Relaxed structures from a DFT study of these cases:
- rutile TiO2 with 1 In for Ti and 1 interstitial Li in 8 formula units; lowest arrangement found, stress-free
- anatase TiO2 with 1 In for Ti and 1 interstitial Li in 8 formula units; lowest arrangement found, stress-free

They can include metastable forms, forms that only their symmetry keeps from distorting, and reference structures, such as a clean host or a free molecule. Many lattices were held, and may come from another functional. Learned potentials proposed many of the starting structures, and made any amorphous part.

A crystal, started in the rutile structure (1 In, 1 Li, 16 O and 7 Ti atoms), loosely relaxed in PBEsol with the lattice free:
25
Lattice="4.5821 4.6924 -0.0038 4.691 -4.8025 0.0122 -4.6419 0.0655 -5.9593" pbc="T T T"
O -1.354 -1.434 -5.88
Ti -0.223 0.032 -5.926
O 1.278 1.418 -5.906
O 3.644 0.766 -4.707
Ti 2.225 -2.301 -4.552
O 0.983 -0.907 -4.63
O 0.932 3.805 -4.55
O -0.966 0.85 -4.465
Ti 2.387 2.128 -4.525
O 1.324 -3.35 -3.247
O 3.345 -1.496 -3.24
Ti 4.791 -0.224 -2.987
Ti -0.079 0.018 -2.974
O 1.38 1.406 -3.036
O 3.262 3.126 -3.046
In 2.345 -2.398 -1.603
O 0.915 -0.862 -1.592
O 3.703 0.755 -1.59
Ti 2.436 2.192 -1.603
O 3.727 -4.048 -1.535
O 5.64 -0.956 -1.543
Li 6.957 -0.148 -0.277
O 1.416 1.395 -0.12
O 3.259 3.112 -0.13
Ti 0.243 -0.083 -0.015

A crystal, started in the rutile structure (1 In, 1 Li, 16 O and 7 Ti atoms), relaxed in PBEsol with the lattice free:
25
Lattice="4.7364 4.8745 -0.0048 4.5665 -4.704 -0.0105 -4.6416 -0.089 -5.9148" pbc="T T T"
O -1.406 -1.551 -5.901
Li 2.343 0.036 -5.876
Ti -4.371 0.074 -5.884
O 1.401 1.616 -5.89
O 1.045 -0.867 -4.661
O -1.005 0.9 -4.595
O 3.686 0.896 -4.461
Ti 2.302 -2.356 -4.424
Ti 2.324 2.382 -4.38
O 1.059 3.958 -4.399
O 1.355 -3.182 -2.98
O 3.278 -1.476 -2.977
Ti 4.543 -0.087 -2.976
In 0.01 0.017 -2.963
O 1.44 1.618 -2.969
O 3.322 3.272 -2.972
Ti 2.167 -2.446 -1.466
O 5.609 -0.742 -1.487
O 3.691 0.913 -1.546
Ti 2.496 2.494 -1.496
O 3.537 -3.835 -1.268
O 1.025 -0.881 -1.337
O 5.986 -3.144 -0.037
Ti 4.383 -0.087 -0.045
O 3.348 3.256 -0.046

A crystal, started in the rutile structure (1 In, 1 Li, 16 O and 7 Ti atoms), relaxed in r2SCAN+rVV10 with the lattice free:
25
Lattice="4.6799 4.8201 -0.0067 4.5652 -4.7032 -0.0116 -4.6109 -0.0618 -5.9364" pbc="T T T"
O -1.383 -1.534 -5.921
Li 2.328 0.022 -5.908
Ti -4.354 0.053 -5.914
O 1.368 1.583 -5.918
O 1.05 -0.864 -4.673
O -1.011 0.896 -4.601
O 3.651 0.866 -4.481
Ti 2.302 -2.341 -4.445
Ti 2.309 2.352 -4.406
O 1.037 3.927 -4.415
O 1.34 -3.192 -2.991
O 3.27 -1.488 -2.984
Ti 4.552 -0.066 -2.985
In 0.011 0.015 -2.974
O 1.414 1.604 -2.977
O 3.294 3.228 -2.983
Ti 2.183 -2.448 -1.479
O 5.594 -0.76 -1.49
O 3.66 0.891 -1.549
Ti 2.444 2.468 -1.505
O 1.029 -0.887 -1.354
O 3.529 -3.843 -1.281
O 5.959 -3.168 -0.04
Ti 4.363 -0.072 -0.039
O 3.325 3.232 -0.041

A crystal, started in the rutile structure (1 In, 1 Li, 16 O and 7 Ti atoms), relaxed in LDA with the lattice free:
25
Lattice="4.6104 4.7509 -0.006 4.5415 -4.6785 -0.0143 -4.563 -0.0417 -5.8766" pbc="T T T"
O -1.366 -1.514 -5.861
Li 2.3 0.007 -5.877
O 1.334 1.544 -5.859
Ti -4.317 0.037 -5.849
O 1.045 -0.867 -4.633
O -1.007 0.898 -4.552
Ti 2.305 -2.301 -4.404
O 3.61 0.838 -4.435
Ti 2.285 2.308 -4.381
O 1.006 3.868 -4.362
O 1.326 -3.194 -2.967
Ti 4.551 -0.03 -2.952
O 3.242 3.177 -2.956
O 3.236 -1.489 -2.94
In 0.007 0.005 -2.943
O 1.389 1.571 -2.936
Ti 2.201 -2.428 -1.48
O 5.55 -0.778 -1.472
O 3.621 0.873 -1.534
Ti 2.372 2.427 -1.492
O 3.506 -3.823 -1.264
O 1.02 -0.903 -1.338
O 5.916 -3.174 -0.043
Ti 4.325 -0.057 -0.037
O 3.288 3.195 -0.032
